Computed properties of CsLiSnN2 (P-4m2)

The formula and the starting structure were drawn at random, so another structure may well be more stable.

VASP relaxed the cell in PBEsol, with PBE PAW potentials (Li_sv, N, Sn_d, Cs_sv), a 520 eV cutoff, Gaussian smearing of 0.1 eV. That geometry also served for the hybrid HSE06 (VASP) and r2SCAN+rVV10 (VASP). A copy was also relaxed with the machine-learned potential PET-OMat-S.

Computing times, on virtual CPUs of a shared server
Method | k-points | One run
PBEsol (VASP) | 9×9×5 | 67 s on 1 CPU
r2SCAN+rVV10 (VASP) | 9×9×5 | 6.9 min on 1 CPU
HSE06 (VASP) | 5×5×3 | 4 min on 2 CPUs
PET-OMat-S | n/a | under 1 s on 1 CPU
One run is the wall time to compute the 5-atom cell from scratch, at fixed geometry with those k-points, plus any analysis of its bands, orbitals and charges, which differs between methods.

A machine-learned potential finds that this structure, once disturbed, distorts and gains at least 17 meV per atom.

The crystal is tetragonal (P-4m2). Its primitive cell in extended XYZ format, in Å:
5
Lattice="3.7435 0 0 0 3.7435 0 0 0 6.7782" pbc="T T T"
Li 0 0 3.389
N 1.872 0 2.416
N 0 1.872 4.362
Sn 1.872 1.872 3.389
Cs 0 0 0

Band gap (eV): PBEsol gives 0.54, HSE06 gives 1.54, r2SCAN+rVV10 gives 0.84
Formation energy (eV/atom): PBEsol gives −0.101, PET-OMat-S gives −0.039
Volume per atom (Å³): PBEsol gives 19.00, PET-OMat-S gives 19.82
Harmonic-mean electron mass (m_e): PBEsol gives 0.208, r2SCAN+rVV10 gives 0.228

In PBEsol the gap is indirect; the valence edge is mainly N p.

At 0 K, PET-OMat-S finds it unstable against strain.